Relaxed structures: Rb2TaCl6

Films of Rb2TaCl6 with (111) faces were cut to different thicknesses. Each has the bulk's composition, and bare surfaces. Indices refer to the conventional cell of the ordered crystal (Fm-3m). The in-plane lattice was held at the bulk's, and all atoms relaxed.

Rb2TaCl6 (Fm-3m), relaxed in r2SCAN (VASP):
{"group": "Fm-3m", "cell": {"a": 10.038}, "sites": [["Cl", "24e", 0, 0, 0.2398], ["Rb", "8c", 0.25, 0.25, 0.25], ["Ta", "4a", 0, 0, 0]]}

Rb2TaCl6 (Fm-3m), relaxed in PBEsol (VASP):
{"group": "Fm-3m", "cell": {"a": 9.938}, "sites": [["Cl", "24e", 0, 0, 0.241], ["Rb", "8c", 0.25, 0.25, 0.25], ["Ta", "4a", 0, 0, 0]]}

The (111) surface of Rb2TaCl6 (Fm-3m), 5.7 Å film, relaxed in r2SCAN (VASP):
9
Lattice="7.0987 0 0 -3.5494 6.1477 0 0 0 15.8696" pbc="T T F"
Cl 3.549 0.079 6.544
Cl 1.843 3.034 6.544
Cl 5.256 3.034 6.544
Rb 0 0 6.68
Ta 3.549 2.049 7.935
Rb 0 4.098 9.19
Cl 1.843 1.064 9.326
Cl 5.256 1.064 9.326
Cl 3.549 4.02 9.326

The (111) surface of Rb2TaCl6 (Fm-3m), 5.7 Å film, relaxed in PBEsol (VASP):
9
Lattice="7.0277 0 0 -3.5139 6.0862 0 0 0 15.8696" pbc="T T F"
Cl 3.514 0.068 6.552
Cl 1.816 3.009 6.552
Cl 5.212 3.009 6.552
Rb 0 0 6.709
Ta 3.514 2.029 7.935
Rb 0 4.057 9.161
Cl 1.816 1.048 9.317
Cl 5.212 1.048 9.317
Cl 3.514 3.99 9.317

The (111) surface of Rb2TaCl6 (Fm-3m), 11.5 Å film, relaxed in r2SCAN (VASP):
18
Lattice="7.0987 0 0 -3.5494 6.1477 0 0 0 21.6089" pbc="T T F"
Cl 3.549 0.068 6.496
Cl 1.834 3.04 6.496
Cl 5.265 3.04 6.496
Rb 0 0 6.648
Ta 3.549 2.049 7.853
Cl 1.856 1.072 9.278
Cl 5.242 1.072 9.278
Cl 3.549 4.004 9.278
Rb 0 4.098 9.351
Rb 3.549 2.049 12.257
Cl 0 2.143 12.331
Cl -1.693 5.076 12.331
Cl 1.693 5.076 12.331
Ta 0 4.098 13.756
Rb 0 0 14.961
Cl -1.715 3.108 15.113
Cl 1.715 3.108 15.113
Cl 0 6.079 15.113

The (111) surface of Rb2TaCl6 (Fm-3m), 11.5 Å film, relaxed in PBEsol (VASP):
18
Lattice="7.0277 0 0 -3.5139 6.0862 0 0 0 21.6089" pbc="T T F"
Cl 3.514 0.057 6.545
Cl 1.807 3.014 6.545
Cl 5.221 3.014 6.545
Rb 0 0 6.709
Ta 3.514 2.029 7.895
Cl 1.829 1.056 9.31
Cl 5.199 1.056 9.31
Cl 3.514 3.974 9.31
Rb 0 4.057 9.364
Rb 3.514 2.029 12.245
Cl 0 2.112 12.299
Cl -1.685 5.03 12.299
Cl 1.685 5.03 12.299
Ta 0 4.057 13.713
Rb 0 0 14.899
Cl -1.707 3.072 15.064
Cl 1.707 3.072 15.064
Cl 0 6.029 15.064

The (111) surface of Rb2TaCl6 (Fm-3m), 17.2 Å film, relaxed in r2SCAN (VASP):
27
Lattice="7.0987 0 0 -3.5494 6.1477 0 0 0 27.3481" pbc="T T F"
Cl 3.549 0.069 6.461
Cl 1.835 3.039 6.461
Cl 5.264 3.039 6.461
Rb 0 0 6.612
Ta 3.549 2.049 7.819
Cl 1.857 1.072 9.244
Cl 5.242 1.072 9.244
Cl 3.549 4.003 9.244
Rb 0 4.098 9.331
Rb 3.549 2.049 12.227
Cl 0 2.133 12.283
Cl -1.702 5.081 12.283
Cl 1.702 5.081 12.283
Ta 0 4.098 13.674
Rb 0 0 15.121
Cl -1.702 3.116 15.066
Cl 1.702 3.116 15.066
Cl 0 6.064 15.066
Rb 0 4.098 18.017
Cl 1.692 0.977 18.104
Cl 5.407 0.977 18.104
Cl 3.549 4.194 18.104
Ta 0 0 19.529
Rb 3.549 2.049 20.736
Cl 0 1.98 20.887
Cl -1.835 5.158 20.887
Cl 1.835 5.158 20.887

The (111) surface of Rb2TaCl6 (Fm-3m), 17.2 Å film, relaxed in PBEsol (VASP):
27
Lattice="7.0277 0 0 -3.5139 6.0862 0 0 0 27.3481" pbc="T T F"
Cl 3.514 0.057 6.533
Cl 1.807 3.014 6.533
Cl 5.221 3.014 6.533
Rb 0 0 6.7
Ta 3.514 2.029 7.884
Cl 1.829 1.056 9.298
Cl 5.198 1.056 9.298
Cl 3.514 3.974 9.298
Rb 0 4.057 9.364
Rb 3.514 2.029 12.238
Cl 0 2.102 12.29
Cl -1.694 5.035 12.29
Cl 1.694 5.035 12.29
Ta 0 4.057 13.674
Rb 0 0 15.11
Cl -1.694 3.08 15.058
Cl 1.694 3.08 15.058
Cl 0 6.013 15.058
Rb 0 4.057 17.984
Cl 1.685 0.973 18.05
Cl 5.343 0.973 18.05
Cl 3.514 4.141 18.05
Ta 0 0 19.464
Rb 3.514 2.029 20.648
Cl 0 1.971 20.815
Cl -1.807 5.101 20.815
Cl 1.807 5.101 20.815

The (111) surface of Rb2TaCl6 (Fm-3m), 23.0 Å film, relaxed in r2SCAN (VASP):
36
Lattice="7.0987 0 0 -3.5494 6.1477 0 0 0 33.0874" pbc="T T F"
Cl 3.549 0.069 6.411
Cl 1.834 3.039 6.411
Cl 5.264 3.039 6.411
Rb 0 0 6.557
Ta 3.549 2.049 7.77
Cl 1.856 1.072 9.192
Cl 5.243 1.072 9.192
Cl 3.549 4.004 9.192
Rb 0 4.098 9.273
Rb 3.549 2.049 12.176
Cl 0 2.133 12.237
Cl -1.702 5.081 12.237
Cl 1.702 5.081 12.237
Ta 0 4.098 13.63
Cl -1.702 3.116 15.02
Cl 1.702 3.116 15.02
Cl 0 6.064 15.02
Rb 0 0 15.092
Rb 0 4.098 17.995
Cl 1.702 0.983 18.067
Cl 5.396 0.983 18.067
Cl 3.549 4.182 18.067
Ta 0 0 19.458
Cl 0 1.965 20.85
Rb 3.549 2.049 20.912
Cl -1.848 5.165 20.85
Cl 1.848 5.165 20.85
Rb 0 0 23.815
Cl 3.549 0.094 23.895
Cl 1.856 3.027 23.895
Cl 5.243 3.027 23.895
Ta 3.549 2.049 25.318
Rb 0 4.098 26.531
Cl 1.834 1.059 26.676
Cl 5.264 1.059 26.676
Cl 3.549 4.029 26.676

The (111) surface of Rb2TaCl6 (Fm-3m), 23.0 Å film, relaxed in PBEsol (VASP):
36
Lattice="7.0277 0 0 -3.5139 6.0862 0 0 0 33.0874" pbc="T T F"
Cl 3.514 0.058 6.526
Cl 1.807 3.014 6.526
Cl 5.221 3.014 6.526
Rb 0 0 6.691
Ta 3.514 2.029 7.877
Cl 1.829 1.056 9.29
Cl 5.199 1.056 9.29
Cl 3.514 3.974 9.29
Rb 0 4.057 9.358
Rb 3.514 2.029 12.237
Cl 0 2.102 12.283
Cl -1.694 5.035 12.283
Cl 1.694 5.035 12.283
Ta 0 4.057 13.668
Rb 0 0 15.107
Cl -1.694 3.08 15.051
Cl 1.694 3.08 15.051
Cl 0 6.013 15.051
Cl 1.694 0.978 18.036
Cl 5.334 0.978 18.036
Rb 0 4.057 17.98
Cl 3.514 4.13 18.036
Ta 0 0 19.419
Cl 0 1.956 20.804
Cl -1.82 5.108 20.804
Cl 1.82 5.108 20.804
Rb 3.514 2.029 20.85
Rb 0 0 23.73
Cl 3.514 0.083 23.797
Cl 1.829 3.001 23.797
Cl 5.199 3.001 23.797
Ta 3.514 2.029 25.211
Rb 0 4.057 26.396
Cl 1.807 1.043 26.562
Cl 5.221 1.043 26.562
Cl 3.514 4 26.562
